Relaxed structures from a DFT study of interstitial B at the coherent twin boundary on (112) in Ta (Im-3m)

They can include metastable forms and reference structures, such as a clean host or a free molecule. Learned potentials proposed many of the starting structures, and made any amorphous part.

A guest at one site (BTa156), relaxed in r2SCAN with the slip held:
157
Lattice="0 -9.348 0 8.5867 4.674 0 0 0 35.1495" pbc="T T T"
Ta 0.488 -6.998 0.619
Ta 3.351 -6.992 0.627
Ta 0.491 -2.316 0.619
Ta 3.354 -2.316 0.624
Ta 6.214 -2.32 0.628
Ta 6.214 2.36 0.628
Ta 2.408 -4.669 1.972
Ta 5.263 -4.666 1.985
Ta 8.122 -4.674 1.968
Ta 2.393 0.003 1.966
Ta 5.26 0.013 1.966
Ta 8.13 0.005 1.966
Ta 1.445 -7.033 3.307
Ta 7.177 -2.356 3.32
Ta 1.453 -2.345 3.305
Ta 4.32 -2.342 3.328
Ta 4.308 2.329 3.327
Ta 7.169 2.335 3.317
Ta 0.48 -4.705 4.618
Ta 6.191 -0.021 4.617
Ta 3.362 -4.698 4.677
Ta 6.217 -4.693 4.69
Ta 0.478 -0.041 4.668
Ta 3.344 -0.032 4.672
Ta 2.395 -7.109 6.001
Ta 2.407 -2.371 6.007
Ta 5.274 -2.36 6.042
Ta 8.121 -2.408 5.998
Ta 5.241 2.287 6.024
Ta 8.099 2.283 6.011
Ta 1.537 -4.764 7.195
Ta 7.102 -0.025 7.246
Ta 4.345 -4.727 7.343
Ta 1.43 -0.164 7.335
Ta 7.16 -4.744 7.365
Ta 4.268 -0.079 7.362
Ta 0.647 -7.256 8.746
Ta 3.437 -7.087 8.75
Ta 0.477 -2.573 8.757
Ta 3.402 -2.446 8.759
Ta 6.346 -2.35 8.781
B 8.575 -0.529 8.757
Ta 6.222 2.25 8.774
Ta 1.896 -4.794 10.096
Ta 7.669 -4.786 10.123
Ta 4.819 -4.719 10.1
Ta 1.924 -0.156 10.122
Ta 4.684 -0.069 10.159
Ta 7.432 -0.053 10.468
Ta 2.783 -7.082 11.507
Ta 2.779 -2.433 11.522
Ta 5.646 -2.399 11.539
Ta 8.519 -2.442 11.554
Ta 5.634 2.291 11.553
Ta 8.51 2.277 11.562
Ta 0.916 -4.731 12.842
Ta 3.785 -4.721 12.813
Ta 6.635 -4.711 12.858
Ta 0.9 -0.057 12.853
Ta 3.731 -0.045 12.852
Ta 6.573 -0.045 12.98
Ta 1.892 -7.037 14.196
Ta 1.894 -2.371 14.202
Ta 4.753 -2.378 14.204
Ta 7.628 -2.386 14.23
Ta 4.744 2.331 14.207
Ta 7.616 2.323 14.233
Ta 2.878 -4.686 15.538
Ta 2.864 -0.014 15.548
Ta 0.017 -4.687 15.563
Ta 5.733 -4.684 15.57
Ta 0.008 -0.017 15.569
Ta 5.724 -0.006 15.583
Ta 0.986 -7.011 16.904
Ta 3.847 -7.007 16.898
Ta 0.988 -2.337 16.906
Ta 3.848 -2.338 16.897
Ta 6.713 -2.34 16.912
Ta 6.714 2.342 16.916
Ta 1.951 -4.662 18.245
Ta 1.953 0.013 18.246
Ta 4.811 -4.66 18.257
Ta 7.675 -4.662 18.263
Ta 4.812 0.015 18.256
Ta 7.678 0.011 18.259
Ta 0.052 -6.988 19.603
Ta 2.914 -6.986 19.592
Ta 0.053 -2.314 19.604
Ta 2.915 -2.314 19.591
Ta 5.777 -2.314 19.6
Ta 5.776 2.361 19.602
Ta 1.019 -4.642 20.944
Ta 3.88 -4.641 20.944
Ta 6.743 -4.642 20.95
Ta 1.019 0.033 20.943
Ta 3.88 0.033 20.942
Ta 6.744 0.033 20.945
Ta 1.982 -6.972 22.289
Ta 1.982 -2.296 22.288
Ta 4.844 -2.297 22.292
Ta 7.706 -2.297 22.295
Ta 4.844 2.377 22.292
Ta 7.707 2.377 22.295
Ta 0.09 -4.629 23.64
Ta 2.95 -4.629 23.639
Ta 5.813 -4.629 23.643
Ta 0.089 0.045 23.641
Ta 2.951 0.045 23.637
Ta 5.813 0.045 23.642
Ta 1.039 -6.963 24.945
Ta 3.901 -6.963 24.945
Ta 1.04 -2.289 24.945
Ta 3.901 -2.287 24.944
Ta 6.763 -2.289 24.948
Ta 6.763 2.386 24.947
Ta 1.887 -4.623 26.34
Ta 4.748 -4.623 26.34
Ta 7.611 -4.624 26.341
Ta 1.886 0.052 26.339
Ta 4.75 0.051 26.342
Ta 7.612 0.051 26.338
Ta 0.429 -6.958 27.683
Ta 3.292 -6.958 27.685
Ta 0.43 -2.285 27.683
Ta 3.293 -2.284 27.685
Ta 6.154 -2.284 27.686
Ta 6.154 2.39 27.686
Ta 2.423 -4.62 29.085
Ta 5.286 -4.62 29.086
Ta 8.15 -4.62 29.086
Ta 2.425 0.053 29.086
Ta 5.284 0.053 29.088
Ta 8.148 0.053 29.085
Ta 1.471 -6.959 30.386
Ta 4.333 -6.959 30.388
Ta 1.47 -2.286 30.386
Ta 4.333 -2.285 30.389
Ta 7.195 -2.286 30.388
Ta 7.194 2.39 30.386
Ta 0.501 -4.627 31.737
Ta 3.362 -4.627 31.736
Ta 6.223 -4.626 31.737
Ta 0.501 0.047 31.734
Ta 3.364 0.049 31.737
Ta 6.226 0.048 31.738
Ta 2.399 -6.97 33.083
Ta 2.4 -2.297 33.08
Ta 5.262 -2.296 33.086
Ta 8.123 -2.298 33.081
Ta 5.261 2.378 33.086
Ta 8.124 2.378 33.078
Ta 1.446 -4.644 34.43
Ta 4.304 -4.641 34.431
Ta 7.165 -4.645 34.427
Ta 1.444 0.029 34.425
Ta 4.307 0.032 34.432
Ta 7.17 0.03 34.429

A guest at one site (BTa156), relaxed in r2SCAN with the slip held:
157
Lattice="0 -9.348 0 8.5867 4.674 0 0 0 35.1495" pbc="T T T"
Ta 0.498 -7.019 0.634
Ta 3.36 -7.019 0.631
Ta 0.498 -2.344 0.633
Ta 3.361 -2.344 0.632
Ta 6.223 -2.346 0.635
Ta 6.223 2.327 0.633
Ta 2.401 -4.68 1.979
Ta 5.264 -4.682 1.981
Ta 8.125 -4.678 1.981
Ta 2.401 -0.002 1.98
Ta 5.264 -0.006 1.98
Ta 8.125 -0.008 1.98
Ta 1.431 -7.012 3.331
Ta 1.438 -2.334 3.322
Ta 4.296 -2.338 3.323
Ta 7.157 -2.341 3.335
Ta 4.295 2.332 3.322
Ta 7.16 2.331 3.325
Ta 0.463 -4.671 4.669
Ta 3.328 -4.673 4.667
Ta 6.187 -4.676 4.679
Ta 0.459 0.003 4.679
Ta 3.319 0.004 4.674
Ta 6.187 -0.001 4.679
Ta 2.348 -7.001 6.037
Ta 2.352 -2.319 6.011
Ta 5.218 -2.333 6.026
Ta 8.075 -2.341 6.042
Ta 5.201 2.344 6.021
Ta 8.07 2.338 6.02
Ta 1.377 -4.664 7.291
Ta 7.113 -4.672 7.323
Ta 4.252 -4.649 7.332
Ta 1.382 0.018 7.335
Ta 4.244 0.034 7.321
Ta 7.105 0.002 7.329
Ta 0.501 -2.315 8.71
Ta 3.42 -2.256 8.705
Ta 6.231 -2.335 8.747
Ta 6.204 2.333 8.729
Ta 0.485 -6.985 8.822
Ta 3.355 -6.961 8.753
Ta 2.065 -4.456 9.929
Ta 7.608 -4.769 10.065
Ta 4.834 -4.684 10.082
Ta 1.846 0.014 10.116
Ta 4.675 0.034 10.111
Ta 7.552 0.058 10.102
B 0.628 -5.833 10.768
Ta 2.587 -6.977 11.47
Ta 2.745 -2.28 11.517
Ta 5.477 -2.332 11.515
Ta 5.583 2.304 11.493
Ta 8.473 2.305 11.504
Ta 8.162 -2.673 11.719
Ta 0.849 -4.724 12.762
Ta 3.695 -4.688 12.803
Ta 3.719 0.012 12.844
Ta 6.566 -0.028 12.834
Ta 6.53 -4.758 12.872
Ta 0.881 -0.114 12.895
Ta 1.826 -7.033 14.184
Ta 1.874 -2.359 14.212
Ta 4.695 -2.354 14.209
Ta 4.709 2.339 14.165
Ta 7.587 2.295 14.194
Ta 7.524 -2.369 14.325
Ta 2.829 -4.686 15.535
Ta 2.849 0.006 15.547
Ta 5.705 0.013 15.537
Ta 5.692 -4.691 15.565
Ta 8.568 0 15.555
Ta 8.568 4.638 15.581
Ta 0.982 -7.009 16.894
Ta 3.848 -7.004 16.88
Ta 0.98 -2.339 16.908
Ta 3.832 -2.334 16.889
Ta 6.695 -2.335 16.924
Ta 6.711 2.333 16.907
Ta 1.958 -4.668 18.241
Ta 4.822 -4.669 18.244
Ta 1.965 0.01 18.249
Ta 4.821 0.017 18.241
Ta 7.693 -4.673 18.256
Ta 7.685 0.01 18.256
Ta 0.073 -6.998 19.599
Ta 2.935 -6.996 19.588
Ta 0.072 -2.328 19.606
Ta 2.935 -2.326 19.591
Ta 5.794 -2.325 19.596
Ta 5.795 2.349 19.6
Ta 1.054 -4.661 20.945
Ta 3.916 -4.66 20.937
Ta 6.778 -4.659 20.945
Ta 1.054 0.015 20.945
Ta 3.914 0.016 20.938
Ta 6.777 0.015 20.942
Ta 2.025 -6.994 22.291
Ta 2.024 -2.321 22.29
Ta 4.886 -2.321 22.289
Ta 7.749 -2.32 22.294
Ta 4.886 2.354 22.291
Ta 7.748 2.353 22.297
Ta 0.135 -4.658 23.644
Ta 2.999 -4.658 23.639
Ta 5.86 -4.657 23.642
Ta 0.135 0.017 23.644
Ta 2.997 0.016 23.639
Ta 5.859 0.016 23.641
Ta 1.089 -6.997 24.948
Ta 3.95 -6.998 24.946
Ta 1.089 -2.324 24.948
Ta 3.952 -2.323 24.944
Ta 6.813 -2.323 24.948
Ta 6.812 2.35 24.949
Ta 1.938 -4.665 26.341
Ta 4.8 -4.665 26.34
Ta 7.662 -4.665 26.343
Ta 1.938 0.009 26.341
Ta 4.8 0.008 26.34
Ta 7.663 0.009 26.342
Ta 0.474 -7.009 27.688
Ta 3.337 -7.009 27.686
Ta 0.474 -2.335 27.688
Ta 3.336 -2.335 27.686
Ta 6.199 -2.335 27.687
Ta 6.199 2.34 27.688
Ta 2.463 -4.677 29.09
Ta 5.325 -4.677 29.09
Ta 8.187 -4.677 29.091
Ta 2.464 -0.004 29.089
Ta 5.325 -0.004 29.09
Ta 8.187 -0.004 29.091
Ta 1.506 -7.018 30.391
Ta 1.507 -2.344 30.391
Ta 4.368 -2.344 30.391
Ta 7.231 -2.344 30.392
Ta 4.368 2.33 30.391
Ta 7.231 2.33 30.392
Ta 0.532 -4.683 31.742
Ta 3.394 -4.683 31.742
Ta 6.256 -4.683 31.741
Ta 0.532 -0.008 31.742
Ta 3.395 -0.009 31.742
Ta 6.257 -0.009 31.742
Ta 2.424 -7.021 33.087
Ta 2.425 -2.346 33.089
Ta 5.287 -2.346 33.09
Ta 8.149 -2.346 33.091
Ta 5.288 2.328 33.088
Ta 8.15 2.328 33.09
Ta 1.459 -4.683 34.436
Ta 4.32 -4.684 34.436
Ta 7.181 -4.683 34.436
Ta 1.457 -0.008 34.434
Ta 4.321 -0.008 34.435
Ta 7.183 -0.01 34.436

A guest at one site (BTa156), relaxed in r2SCAN with the slip held:
157
Lattice="0 -9.348 0 8.5867 4.674 0 0 0 35.1495" pbc="T T T"
Ta 0.465 -7.015 0.639
Ta 3.328 -7.015 0.632
Ta 0.474 -2.342 0.631
Ta 3.333 -2.337 0.631
Ta 6.191 -2.34 0.636
Ta 6.197 2.328 0.635
Ta 2.399 -4.678 1.983
Ta 5.266 -4.681 1.976
Ta 8.131 -4.676 1.985
Ta 2.408 0.003 1.988
Ta 5.268 -0.006 1.983
Ta 8.124 -0.007 1.977
Ta 1.464 -7.012 3.34
Ta 1.483 -2.337 3.314
Ta 4.351 -2.33 3.333
Ta 7.207 -2.334 3.342
Ta 4.32 2.334 3.316
Ta 7.195 2.316 3.315
Ta 6.255 -4.69 4.619
Ta 0.552 -4.669 4.661
Ta 3.407 -4.679 4.666
Ta 0.548 -0.014 4.666
Ta 3.42 0.011 4.693
Ta 6.275 -0.009 4.681
Ta 2.503 -2.335 5.994
Ta 5.374 -2.344 6.043
Ta 5.304 2.331 6.016
Ta 8.201 2.298 5.995
Ta 2.489 -6.983 6.059
Ta 8.244 -2.359 6.125
Ta 7.122 -4.829 7.248
Ta 4.359 -4.621 7.35
Ta 1.571 -4.535 7.316
Ta 1.551 -0.034 7.318
Ta 4.43 0.009 7.352
Ta 7.282 0.022 7.356
B 8.579 -3.453 8.171
Ta 6.563 -2.318 8.743
Ta 3.72 -6.955 8.794
Ta 0.688 -2.282 8.766
Ta 3.587 -2.26 8.755
Ta 6.446 2.318 8.787
Ta 1.026 -6.571 9.026
Ta 5.054 -4.618 10.111
Ta 7.881 -4.609 10.083
Ta 4.972 0.013 10.129
Ta 2.129 0.124 10.088
Ta 2.228 -4.468 10.194
Ta 7.826 0.083 10.152
Ta 2.992 -6.937 11.538
Ta 0.09 -2.285 11.539
Ta 5.833 -2.297 11.505
Ta 2.964 -2.231 11.542
Ta 5.831 2.361 11.536
Ta 0.107 -6.948 11.574
Ta 3.915 -4.631 12.849
Ta 6.763 -4.643 12.834
Ta 1.034 0.042 12.829
Ta 3.893 0.03 12.842
Ta 6.755 0.019 12.844
Ta 1.044 -4.617 12.868
Ta 1.979 -6.99 14.207
Ta 1.973 -2.314 14.201
Ta 4.844 -2.322 14.19
Ta 7.706 -2.318 14.208
Ta 4.835 2.347 14.189
Ta 7.693 2.358 14.193
Ta 0.05 -4.66 15.548
Ta 5.768 -4.675 15.536
Ta 0.043 0.007 15.54
Ta 2.907 0.001 15.547
Ta 5.771 -0.003 15.541
Ta 2.91 -4.665 15.552
Ta 0.978 -7.017 16.891
Ta 3.84 -7.024 16.888
Ta 0.976 -2.337 16.893
Ta 3.839 -2.344 16.892
Ta 6.701 -2.348 16.89
Ta 6.701 2.329 16.885
Ta 1.91 -4.688 18.243
Ta 4.771 -4.693 18.236
Ta 7.633 -4.691 18.235
Ta 1.91 -0.016 18.24
Ta 4.772 -0.02 18.238
Ta 7.634 -0.016 18.237
Ta 2.843 -7.036 19.585
Ta 2.845 -2.36 19.588
Ta 5.707 -2.362 19.584
Ta 8.568 -2.36 19.584
Ta 5.704 2.311 19.583
Ta 8.566 2.314 19.588
Ta 0.919 -4.703 20.933
Ta 3.781 -4.705 20.933
Ta 6.643 -4.705 20.93
Ta 0.919 -0.03 20.934
Ta 3.782 -0.031 20.934
Ta 6.645 -0.029 20.931
Ta 1.866 -7.045 22.279
Ta 1.867 -2.371 22.28
Ta 4.729 -2.372 22.279
Ta 7.591 -2.371 22.278
Ta 4.728 2.303 22.279
Ta 7.59 2.304 22.279
Ta 2.824 -4.71 23.632
Ta 5.686 -4.71 23.63
Ta 2.823 -0.035 23.633
Ta 5.685 -0.035 23.631
Ta 8.547 -0.035 23.631
Ta 8.547 4.639 23.631
Ta 0.905 -7.044 24.937
Ta 3.767 -7.044 24.938
Ta 0.906 -2.37 24.938
Ta 3.768 -2.371 24.938
Ta 6.63 -2.37 24.937
Ta 6.63 2.303 24.937
Ta 1.755 -4.704 26.337
Ta 4.618 -4.703 26.337
Ta 7.479 -4.703 26.335
Ta 1.755 -0.03 26.337
Ta 4.618 -0.029 26.336
Ta 7.479 -0.029 26.336
Ta 0.316 -7.035 27.683
Ta 3.177 -7.035 27.683
Ta 0.315 -2.361 27.682
Ta 3.179 -2.361 27.684
Ta 6.041 -2.36 27.684
Ta 6.039 2.314 27.682
Ta 2.324 -4.693 29.086
Ta 5.185 -4.693 29.085
Ta 8.048 -4.693 29.084
Ta 2.323 -0.02 29.085
Ta 5.186 -0.02 29.084
Ta 8.048 -0.019 29.085
Ta 1.379 -7.027 30.389
Ta 4.241 -7.026 30.389
Ta 1.377 -2.352 30.389
Ta 4.24 -2.352 30.39
Ta 7.102 -2.352 30.389
Ta 7.102 2.322 30.388
Ta 0.421 -4.687 31.741
Ta 3.283 -4.687 31.743
Ta 6.145 -4.686 31.74
Ta 0.42 -0.011 31.741
Ta 3.283 -0.012 31.741
Ta 6.145 -0.013 31.739
Ta 2.336 -7.021 33.089
Ta 2.336 -2.346 33.087
Ta 5.197 -2.347 33.091
Ta 8.06 -2.348 33.09
Ta 5.2 2.327 33.089
Ta 8.063 2.327 33.088
Ta 1.399 -4.682 34.436
Ta 4.261 -4.683 34.438
Ta 7.121 -4.681 34.436
Ta 1.397 -0.004 34.438
Ta 4.259 -0.006 34.434
Ta 7.121 -0.009 34.432

A guest at one site (BTa156), relaxed in r2SCAN with the slip held:
157
Lattice="0 -9.348 0 8.5867 4.674 0 0 0 35.1495" pbc="T T T"
Ta 0.47 -7.024 0.61
Ta 3.318 -7.021 0.637
Ta 0.458 -2.376 0.607
Ta 3.335 -2.344 0.613
Ta 6.2 -2.345 0.63
Ta 6.173 2.314 0.617
Ta 8.113 -4.709 1.894
Ta 2.417 -4.668 1.955
Ta 5.268 -4.693 1.965
Ta 2.422 -0.024 1.974
Ta 5.291 -0.004 1.996
Ta 8.143 -0.033 1.971
Ta 1.498 -2.411 3.282
Ta 7.256 -2.373 3.326
Ta 4.392 -2.337 3.303
Ta 7.188 2.303 3.307
Ta 4.361 2.354 3.35
Ta 1.525 -7.025 3.365
Ta 0.403 -0.215 4.526
Ta 0.597 -4.671 4.691
Ta 6.255 -4.65 4.677
Ta 3.482 -4.542 4.658
Ta 3.485 -0.009 4.678
Ta 6.35 -0.028 4.689
B 1.809 -8.126 5.307
Ta 8.364 -2.365 6.009
Ta 2.487 -2.283 6.041
Ta 5.374 -2.292 6.038
Ta 8.197 2.292 6.065
Ta 5.48 2.373 6.07
Ta 2.82 -6.627 6.288
Ta 1.565 0.084 7.286
Ta 4.454 -4.56 7.418
Ta 7.306 -4.635 7.351
Ta 1.519 -4.528 7.434
Ta 7.262 -0.002 7.372
Ta 4.419 0.056 7.374
Ta 0.697 -6.961 8.777
Ta 0.678 -2.29 8.8
Ta 3.527 -2.258 8.789
Ta 6.407 -2.3 8.763
Ta 6.445 2.379 8.809
Ta 3.603 -6.941 8.918
Ta 7.814 -4.635 10.132
Ta 2.077 0.046 10.129
Ta 4.961 0.027 10.131
Ta 7.831 0.026 10.127
Ta 2.114 -4.616 10.165
Ta 4.97 -4.621 10.174
Ta 0.069 -6.985 11.53
Ta 0.071 -2.308 11.535
Ta 2.927 -2.295 11.546
Ta 5.792 -2.303 11.539
Ta 5.799 2.358 11.538
Ta 2.934 -6.993 11.569
Ta 6.735 -4.654 12.849
Ta 1.011 0.021 12.841
Ta 6.741 0.015 12.843
Ta 1.01 -4.651 12.85
Ta 3.874 -4.65 12.863
Ta 3.88 0.014 12.851
Ta 1.966 -7 14.203
Ta 1.96 -2.32 14.202
Ta 4.825 -2.324 14.204
Ta 7.692 -2.324 14.192
Ta 4.83 2.346 14.204
Ta 7.688 2.349 14.192
Ta 0.045 -4.667 15.544
Ta 5.77 -4.666 15.546
Ta 0.046 0.007 15.54
Ta 2.909 0.006 15.548
Ta 5.771 0.004 15.547
Ta 2.907 -4.666 15.551
Ta 0.986 -7.01 16.89
Ta 3.848 -7.012 16.896
Ta 0.985 -2.336 16.893
Ta 3.848 -2.336 16.897
Ta 6.712 -2.336 16.892
Ta 6.71 2.338 16.89
Ta 1.923 -4.679 18.239
Ta 4.786 -4.679 18.24
Ta 7.647 -4.68 18.237
Ta 1.923 -0.006 18.238
Ta 4.786 -0.006 18.241
Ta 7.647 -0.005 18.237
Ta 2.86 -7.022 19.585
Ta 2.86 -2.347 19.588
Ta 5.724 -2.347 19.586
Ta 8.585 -2.348 19.583
Ta 5.722 2.327 19.585
Ta 8.584 2.327 19.585
Ta 0.94 -4.688 20.931
Ta 3.802 -4.688 20.932
Ta 6.664 -4.688 20.931
Ta 0.94 -0.014 20.931
Ta 3.802 -0.014 20.934
Ta 6.664 -0.014 20.932
Ta 1.887 -7.028 22.277
Ta 1.887 -2.354 22.277
Ta 4.75 -2.354 22.278
Ta 7.612 -2.354 22.277
Ta 4.749 2.32 22.279
Ta 7.611 2.321 22.277
Ta 2.843 -4.694 23.629
Ta 5.705 -4.693 23.63
Ta 2.843 -0.019 23.629
Ta 5.705 -0.019 23.629
Ta 8.567 -0.019 23.627
Ta 8.567 4.655 23.629
Ta 0.924 -7.031 24.935
Ta 3.786 -7.031 24.936
Ta 0.924 -2.358 24.935
Ta 3.786 -2.357 24.937
Ta 6.648 -2.357 24.936
Ta 6.648 2.317 24.937
Ta 1.765 -4.695 26.331
Ta 4.628 -4.695 26.332
Ta 7.491 -4.694 26.332
Ta 1.765 -0.021 26.33
Ta 4.628 -0.02 26.332
Ta 7.49 -0.021 26.33
Ta 0.305 -7.032 27.675
Ta 3.168 -7.032 27.677
Ta 0.304 -2.358 27.674
Ta 3.167 -2.358 27.676
Ta 6.029 -2.358 27.677
Ta 6.029 2.317 27.677
Ta 2.308 -4.696 29.079
Ta 5.171 -4.696 29.082
Ta 8.033 -4.696 29.081
Ta 2.308 -0.019 29.079
Ta 5.17 -0.021 29.081
Ta 8.032 -0.024 29.078
Ta 1.361 -7.033 30.38
Ta 4.223 -7.033 30.386
Ta 1.362 -2.358 30.379
Ta 4.225 -2.357 30.383
Ta 7.085 -2.36 30.385
Ta 7.087 2.314 30.382
Ta 0.403 -4.696 31.726
Ta 3.268 -4.695 31.733
Ta 6.129 -4.698 31.735
Ta 0.406 -0.021 31.731
Ta 3.267 -0.019 31.737
Ta 6.127 -0.022 31.732
Ta 2.321 -7.029 33.084
Ta 2.327 -2.356 33.074
Ta 5.185 -2.352 33.081
Ta 8.046 -2.358 33.078
Ta 5.182 2.317 33.08
Ta 8.049 2.31 33.076
Ta 1.385 -4.693 34.418
Ta 4.245 -4.693 34.428
Ta 7.111 -4.702 34.422
Ta 1.396 -0.022 34.428
Ta 4.257 -0.012 34.44
Ta 7.114 -0.024 34.425

A guest at one site (BTa156), relaxed in r2SCAN with the slip held:
157
Lattice="0 -9.348 0 8.5867 4.674 0 0 0 35.1495" pbc="T T T"
Ta 0.393 -6.824 0.507
Ta 3.45 -6.956 0.62
Ta 3.43 -2.473 0.599
Ta 0.546 -2.334 0.646
Ta 6.221 -2.348 0.63
Ta 6.305 2.38 0.645
B 1.866 -8.277 1.253
Ta 2.446 -4.726 1.995
Ta 5.347 -4.711 1.984
Ta 8.348 -4.641 1.955
Ta 5.466 -0.029 2.024
Ta 8.168 0.042 2.01
Ta 2.811 -0.437 2.254
Ta 1.521 -7.108 3.262
Ta 7.259 -2.372 3.332
Ta 1.457 -2.495 3.433
Ta 4.41 -2.457 3.41
Ta 4.375 2.286 3.359
Ta 7.209 2.341 3.365
Ta 0.508 -4.727 4.734
Ta 3.376 -4.746 4.721
Ta 6.251 -4.691 4.697
Ta 0.549 -0.046 4.711
Ta 6.274 -0.036 4.741
Ta 3.448 -0.062 4.861
Ta 2.407 -7.038 6.076
Ta 2.405 -2.398 6.109
Ta 5.285 -2.375 6.098
Ta 8.145 -2.371 6.062
Ta 5.271 2.328 6.066
Ta 8.124 2.323 6.074
Ta 1.437 -4.703 7.395
Ta 4.29 -4.706 7.396
Ta 7.155 -4.688 7.366
Ta 1.439 -0.024 7.382
Ta 4.32 -0.02 7.412
Ta 7.177 -0.02 7.379
Ta 0.575 -7.034 8.779
Ta 3.437 -7.03 8.791
Ta 0.571 -2.354 8.786
Ta 3.425 -2.368 8.793
Ta 6.296 -2.361 8.784
Ta 6.304 2.327 8.78
Ta 2.025 -4.699 10.135
Ta 4.885 -4.696 10.138
Ta 7.746 -4.692 10.127
Ta 2.022 -0.017 10.135
Ta 4.885 -0.02 10.136
Ta 7.749 -0.022 10.124
Ta 0.026 -7.031 11.531
Ta 2.889 -7.028 11.539
Ta 0.025 -2.355 11.532
Ta 2.887 -2.356 11.539
Ta 5.75 -2.358 11.535
Ta 5.752 2.319 11.532
Ta 0.975 -4.691 12.837
Ta 3.838 -4.691 12.842
Ta 6.701 -4.691 12.837
Ta 0.976 -0.016 12.837
Ta 3.839 -0.015 12.839
Ta 6.7 -0.017 12.833
Ta 1.941 -7.024 14.19
Ta 1.94 -2.351 14.189
Ta 4.803 -2.35 14.189
Ta 7.666 -2.35 14.187
Ta 4.804 2.324 14.189
Ta 7.665 2.323 14.187
Ta 0.037 -4.684 15.535
Ta 2.9 -4.684 15.537
Ta 5.762 -4.684 15.536
Ta 0.037 -0.01 15.534
Ta 2.9 -0.01 15.535
Ta 5.762 -0.01 15.534
Ta 0.989 -7.018 16.882
Ta 3.851 -7.018 16.883
Ta 0.989 -2.343 16.882
Ta 3.852 -2.343 16.883
Ta 6.714 -2.343 16.881
Ta 6.713 2.33 16.881
Ta 1.935 -4.677 18.23
Ta 4.797 -4.677 18.23
Ta 7.659 -4.677 18.229
Ta 1.935 -0.002 18.229
Ta 4.797 -0.003 18.23
Ta 7.659 -0.003 18.229
Ta 0.018 -7.009 19.576
Ta 2.88 -7.009 19.577
Ta 0.018 -2.335 19.576
Ta 2.88 -2.334 19.577
Ta 5.742 -2.335 19.577
Ta 5.742 2.339 19.576
Ta 0.967 -4.667 20.923
Ta 3.829 -4.668 20.924
Ta 6.691 -4.668 20.923
Ta 0.967 0.006 20.923
Ta 3.829 0.007 20.924
Ta 6.692 0.006 20.923
Ta 1.917 -7 22.27
Ta 1.917 -2.325 22.27
Ta 4.78 -2.326 22.27
Ta 7.642 -2.326 22.27
Ta 4.779 2.347 22.27
Ta 7.641 2.348 22.269
Ta 0.013 -9.331 23.62
Ta 0.013 -4.657 23.62
Ta 2.876 -4.657 23.621
Ta 5.737 -4.658 23.621
Ta 2.876 0.017 23.622
Ta 5.737 0.017 23.621
Ta 0.957 -6.988 24.928
Ta 3.819 -6.988 24.929
Ta 0.958 -2.313 24.927
Ta 3.821 -2.314 24.929
Ta 6.683 -2.314 24.928
Ta 6.682 2.36 24.928
Ta 1.797 -4.644 26.32
Ta 4.66 -4.645 26.324
Ta 7.521 -4.644 26.324
Ta 1.796 0.031 26.324
Ta 4.657 0.032 26.326
Ta 7.521 0.031 26.323
Ta 0.33 -6.974 27.667
Ta 3.19 -6.975 27.671
Ta 0.329 -2.298 27.662
Ta 3.193 -2.298 27.667
Ta 6.054 -2.296 27.668
Ta 6.052 2.375 27.667
Ta 2.339 -4.632 29.067
Ta 5.198 -4.632 29.074
Ta 8.059 -4.632 29.075
Ta 2.334 0.043 29.08
Ta 5.198 0.045 29.077
Ta 8.064 0.047 29.071
Ta 1.393 -6.965 30.375
Ta 4.256 -6.97 30.385
Ta 1.385 -2.292 30.368
Ta 4.248 -2.29 30.375
Ta 7.111 -2.283 30.371
Ta 7.113 2.385 30.377
Ta 0.431 -4.614 31.713
Ta 3.309 -4.636 31.714
Ta 6.175 -4.637 31.732
Ta 0.442 0.04 31.716
Ta 3.294 0.039 31.742
Ta 6.149 0.051 31.723
Ta 8.079 -2.279 33.013
Ta 2.377 -6.96 33.069
Ta 2.373 -2.323 33.054
Ta 5.231 -2.29 33.067
Ta 5.244 2.368 33.097
Ta 8.096 2.387 33.072
Ta 1.438 -4.593 34.39
Ta 4.344 -4.642 34.398
Ta 7.211 -4.62 34.427
Ta 7.132 0.047 34.415
Ta 1.474 0.022 34.451
Ta 4.305 0.003 34.464
